Relaxed structures from a DFT study of O3 adsorbed on bare Si0.5Ge0.5(100), with buckled dimers (p(2×2))

They can include metastable forms and reference structures, such as a clean host or a free molecule. Learned potentials proposed many of the starting structures, and made any amorphous part.

A slab (Ge28H16O3Si28), relaxed in r2SCAN+rVV10 with the first 32 atoms held:
75
Lattice="11.0667 0 0 0 11.0667 0 0 0 27" pbc="T T F"
H 3.598 0.842 5.015
H 9.121 0.841 5.006
H 4.704 1.916 5.021
H 10.257 1.954 5.036
H 0.807 3.582 5.037
H 6.372 3.599 5.017
H 1.93 4.685 5.029
H 7.483 4.721 5.046
H 9.133 6.326 5.044
H 3.584 6.371 5
H 4.724 7.489 5.036
H 10.237 7.505 5.044
H 0.831 9.102 5.049
H 6.342 9.119 5.042
H 1.928 10.234 5.017
H 7.467 10.225 5.018
Ge 2.767 0 5.959
Ge 8.3 0 5.959
Si 0 2.767 5.959
Ge 5.533 2.767 5.959
Ge 2.767 5.533 5.959
Si 8.3 5.533 5.959
Si 0 8.3 5.959
Si 5.533 8.3 5.959
Si 1.383 1.383 7.343
Ge 6.917 1.383 7.343
Si 4.15 4.15 7.343
Ge 9.683 4.15 7.343
Si 1.383 6.917 7.343
Si 6.917 6.917 7.343
Ge 4.15 9.683 7.343
Ge 9.683 9.683 7.343
Si 2.719 2.819 8.669
Si 0.041 5.524 8.699
Ge 5.539 5.525 8.729
Ge 2.772 8.255 8.746
Si 8.245 8.317 8.681
Si 5.54 11.057 8.71
Ge 0.009 0.03 8.769
Ge 8.339 2.731 8.792
Ge 4.102 1.391 9.98
Ge 9.64 6.908 9.976
Si 6.941 4.148 10.072
Si 1.366 4.15 10.12
Si 1.418 9.676 10.06
Si 9.726 1.39 10.233
Ge 4.178 6.905 10.246
Ge 6.885 9.674 10.156
Ge 5.491 2.793 11.387
Si 8.245 5.579 11.368
Ge 11.044 8.317 11.391
Si 2.765 11.057 11.372
Si 0.072 2.756 11.552
Ge 2.725 5.475 11.634
Ge 8.355 11.024 11.618
Si 5.546 8.323 11.652
Ge 9.722 4.27 12.822
Si 1.507 1.357 12.858
Si 7.032 6.933 12.889
Si 4.031 9.712 12.872
Ge 6.872 1.39 12.954
Ge 4.114 3.999 13.017
Ge 1.437 7.072 13.012
Si 9.659 9.527 12.988
Si 0.657 10.386 13.606
Si 4.741 0.694 13.682
Si 10.367 6.38 13.709
Ge 7.727 3.443 13.959
Si 5.993 5.127 14.001
Ge 8.638 7.893 14.526
Ge 2.368 8.862 14.499
Ge 3.096 2.267 14.555
O 6.091 5.263 15.679
O 7.775 3.582 15.825
O 6.445 3.865 16.174

A slab (Ge28H16O3Si28), relaxed in r2SCAN+rVV10 with the first 32 atoms held:
75
Lattice="11.0667 0 0 0 11.0667 0 0 0 27" pbc="T T F"
H 3.598 0.842 5.015
H 9.121 0.841 5.006
H 4.704 1.916 5.021
H 10.257 1.954 5.036
H 0.807 3.582 5.037
H 6.372 3.599 5.017
H 1.93 4.685 5.029
H 7.483 4.721 5.046
H 9.133 6.326 5.044
H 3.584 6.371 5
H 4.724 7.489 5.036
H 10.237 7.505 5.044
H 0.831 9.102 5.049
H 6.342 9.119 5.042
H 1.928 10.234 5.017
H 7.467 10.225 5.018
Ge 2.767 0 5.959
Ge 8.3 0 5.959
Si 0 2.767 5.959
Ge 5.533 2.767 5.959
Ge 2.767 5.533 5.959
Si 8.3 5.533 5.959
Si 0 8.3 5.959
Si 5.533 8.3 5.959
Si 1.383 1.383 7.343
Ge 6.917 1.383 7.343
Si 4.15 4.15 7.343
Ge 9.683 4.15 7.343
Si 1.383 6.917 7.343
Si 6.917 6.917 7.343
Ge 4.15 9.683 7.343
Ge 9.683 9.683 7.343
Si 2.719 2.82 8.669
Si 0.042 5.523 8.7
Ge 5.539 5.524 8.729
Ge 2.773 8.256 8.746
Si 8.246 8.316 8.681
Si 5.54 11.057 8.708
Ge 0.009 0.03 8.769
Ge 8.339 2.731 8.792
Ge 4.1 1.389 9.979
Ge 9.639 6.906 9.976
Si 6.939 4.146 10.072
Si 1.369 4.151 10.123
Si 1.416 9.675 10.06
Si 9.73 1.394 10.233
Ge 4.181 6.908 10.247
Ge 6.886 9.675 10.154
Ge 5.491 2.788 11.392
Si 8.243 5.579 11.364
Ge 11.043 8.314 11.392
Si 2.761 11.057 11.372
Si 0.072 2.761 11.557
Ge 2.728 5.48 11.636
Ge 8.362 11.023 11.612
Si 5.551 8.325 11.652
Ge 9.711 4.272 12.822
Si 1.514 1.366 12.862
Si 7.038 6.935 12.885
Si 4.031 9.713 12.869
Ge 6.877 1.377 12.957
Ge 4.117 4.004 13.021
Ge 1.436 7.072 13.016
Si 9.667 9.533 12.985
Si 0.664 10.395 13.607
Si 4.743 0.692 13.685
Si 10.364 6.379 13.709
Ge 7.713 3.428 13.959
Si 6 5.133 14.002
Ge 8.643 7.899 14.522
Ge 2.37 8.865 14.498
Ge 3.103 2.272 14.562
O 5.964 5.132 15.688
O 7.677 3.476 15.828
O 7.395 4.823 16.115

A slab (Ge28H16O3Si28), relaxed in r2SCAN+rVV10 with the first 32 atoms held:
75
Lattice="11.0667 0 0 0 11.0667 0 0 0 27" pbc="T T F"
H 3.598 0.842 5.015
H 9.121 0.841 5.006
H 4.704 1.916 5.021
H 10.257 1.954 5.036
H 0.807 3.582 5.037
H 6.372 3.599 5.017
H 1.93 4.685 5.029
H 7.483 4.721 5.046
H 9.133 6.326 5.044
H 3.584 6.371 5
H 4.724 7.489 5.036
H 10.237 7.505 5.044
H 0.831 9.102 5.049
H 6.342 9.119 5.042
H 1.928 10.234 5.017
H 7.467 10.225 5.018
Ge 2.767 0 5.959
Ge 8.3 0 5.959
Si 0 2.767 5.959
Ge 5.533 2.767 5.959
Ge 2.767 5.533 5.959
Si 8.3 5.533 5.959
Si 0 8.3 5.959
Si 5.533 8.3 5.959
Si 1.383 1.383 7.343
Ge 6.917 1.383 7.343
Si 4.15 4.15 7.343
Ge 9.683 4.15 7.343
Si 1.383 6.917 7.343
Si 6.917 6.917 7.343
Ge 4.15 9.683 7.343
Ge 9.683 9.683 7.343
Si 2.713 2.82 8.666
Si 0.042 5.521 8.695
Ge 5.546 5.516 8.729
Ge 2.76 8.269 8.745
Si 8.253 8.315 8.683
Si 5.539 11.061 8.713
Ge 0.001 0.039 8.769
Ge 8.349 2.718 8.793
Ge 4.099 1.403 9.981
Ge 9.655 6.906 9.976
Si 1.346 4.132 10.12
Si 6.958 4.141 10.07
Si 1.406 9.691 10.063
Ge 4.176 6.91 10.222
Ge 6.905 9.69 10.154
Si 9.726 1.384 10.256
Si 2.736 0.031 11.363
Ge 5.53 2.778 11.411
Si 8.283 5.549 11.37
Ge 11.011 8.345 11.378
Si 0.047 2.776 11.589
Ge 2.739 5.462 11.591
Si 5.574 8.297 11.612
Ge 8.334 11.04 11.659
Si 4.164 9.804 12.795
Si 1.493 1.368 12.868
Ge 9.586 4.17 12.898
Ge 1.33 6.945 12.942
Si 7.04 6.904 12.873
Ge 6.967 1.517 13.032
Ge 4.077 4.004 13.048
Si 9.666 9.521 12.973
Si 6.192 4.866 13.646
Si 4.829 0.778 13.696
Si 10.272 6.286 13.702
Ge 2.214 8.995 13.919
Si 0.432 10.628 13.959
Ge 7.87 3.304 14.547
Ge 8.634 7.886 14.518
Ge 3.082 2.256 14.569
O 0.53 10.767 15.639
O 2.253 9.13 15.783
O 0.916 9.382 16.135

A slab (Ge28H16O3Si28), relaxed in r2SCAN+rVV10 with the first 32 atoms held:
75
Lattice="11.0667 0 0 0 11.0667 0 0 0 27" pbc="T T F"
H 3.598 0.842 5.015
H 9.121 0.841 5.006
H 4.704 1.916 5.021
H 10.257 1.954 5.036
H 0.807 3.582 5.037
H 6.372 3.599 5.017
H 1.93 4.685 5.029
H 7.483 4.721 5.046
H 9.133 6.326 5.044
H 3.584 6.371 5
H 4.724 7.489 5.036
H 10.237 7.505 5.044
H 0.831 9.102 5.049
H 6.342 9.119 5.042
H 1.928 10.234 5.017
H 7.467 10.225 5.018
Ge 2.767 0 5.959
Ge 8.3 0 5.959
Si 0 2.767 5.959
Ge 5.533 2.767 5.959
Ge 2.767 5.533 5.959
Si 8.3 5.533 5.959
Si 0 8.3 5.959
Si 5.533 8.3 5.959
Si 1.383 1.383 7.343
Ge 6.917 1.383 7.343
Si 4.15 4.15 7.343
Ge 9.683 4.15 7.343
Si 1.383 6.917 7.343
Si 6.917 6.917 7.343
Ge 4.15 9.683 7.343
Ge 9.683 9.683 7.343
Si 2.721 2.821 8.672
Si 0.07 5.488 8.675
Ge 5.544 5.526 8.711
Si 8.258 8.32 8.684
Si 5.559 11.059 8.719
Ge 11.062 0.023 8.788
Ge 8.354 2.724 8.776
Ge 2.697 8.294 8.79
Ge 9.621 6.815 9.9
Ge 4.055 1.339 9.967
Si 6.889 4.074 10.035
Si 1.402 4.17 10.144
Si 9.773 1.441 10.231
Ge 4.208 6.963 10.181
Si 1.275 9.646 10.201
Ge 6.968 9.737 10.182
Si 8.246 5.464 11.292
Ge 5.465 2.733 11.397
Si 2.714 11.053 11.394
Ge 10.807 8.134 11.533
Si 0.118 2.788 11.585
Ge 2.822 5.544 11.592
Si 5.542 8.409 11.581
Ge 8.392 0.106 11.668
Si 7.056 6.994 12.714
Ge 9.68 4.259 12.809
Si 4.128 9.855 12.844
Si 1.624 1.445 12.875
Ge 7.047 1.651 13.032
Ge 4.223 4.131 13.004
Ge 1.678 7.217 12.967
Ge 9.094 7.978 13.532
Si 9.625 10.248 13.533
Si 4.926 0.847 13.614
Si 6.364 4.973 13.632
Si 10.722 6.258 13.594
Si 0.802 10.69 14.103
Ge 3.235 2.376 14.523
Ge 8.017 3.413 14.549
Ge 2.556 8.955 14.532
O 9.05 10.983 14.964
O 10.104 0.845 15.435
O 0.243 0.079 15.665

A slab (Ge28H16O3Si28), relaxed in r2SCAN+rVV10 with the first 32 atoms held:
75
Lattice="11.0667 0 0 0 11.0667 0 0 0 27" pbc="T T F"
H 3.598 0.842 5.015
H 9.121 0.841 5.006
H 4.704 1.916 5.021
H 10.257 1.954 5.036
H 0.807 3.582 5.037
H 6.372 3.599 5.017
H 1.93 4.685 5.029
H 7.483 4.721 5.046
H 9.133 6.326 5.044
H 3.584 6.371 5
H 4.724 7.489 5.036
H 10.237 7.505 5.044
H 0.831 9.102 5.049
H 6.342 9.119 5.042
H 1.928 10.234 5.017
H 7.467 10.225 5.018
Ge 2.767 0 5.959
Ge 8.3 0 5.959
Si 0 2.767 5.959
Ge 5.533 2.767 5.959
Ge 2.767 5.533 5.959
Si 8.3 5.533 5.959
Si 0 8.3 5.959
Si 5.533 8.3 5.959
Si 1.383 1.383 7.343
Ge 6.917 1.383 7.343
Si 4.15 4.15 7.343
Ge 9.683 4.15 7.343
Si 1.383 6.917 7.343
Si 6.917 6.917 7.343
Ge 4.15 9.683 7.343
Ge 9.683 9.683 7.343
Si 5.521 0.005 8.728
Si 2.716 2.819 8.688
Ge 5.538 5.524 8.726
Si 0.03 5.559 8.671
Si 8.228 8.334 8.682
Ge 0.043 11.042 8.724
Ge 8.356 2.713 8.801
Ge 2.76 8.277 8.785
Ge 4.111 1.421 10.039
Ge 9.65 6.942 9.954
Si 9.638 1.153 10.14
Si 6.964 4.166 10.056
Si 1.401 4.259 10.07
Si 1.448 9.738 10.146
Ge 6.821 9.635 10.175
Ge 4.178 6.893 10.255
O 10.646 1.803 11.258
Si 8.238 5.63 11.337
Ge 5.6 2.779 11.417
Ge 0.015 8.284 11.383
Si 2.793 0.082 11.514
Ge 8.314 10.924 11.62
Ge 2.789 5.444 11.665
Si 5.495 8.293 11.669
Si 0.171 3.23 11.76
O 1.273 2.849 12.901
Ge 9.525 4.376 12.904
Si 7.019 6.944 12.88
Si 4.068 9.723 12.93
Ge 7.079 1.5 12.952
Ge 1.418 6.997 13.007
Si 9.627 9.39 12.971
Ge 4.202 3.968 13.113
Si 2.003 1.445 13.321
Si 6.288 4.875 13.637
Si 5.057 0.611 13.75
Si 10.301 6.42 13.752
Si 0.606 9.994 13.921
O 0.791 0.534 14.017
Ge 7.939 3.295 14.542
Ge 2.491 8.646 14.546
Ge 8.553 7.908 14.572
Ge 3.657 2.183 14.861
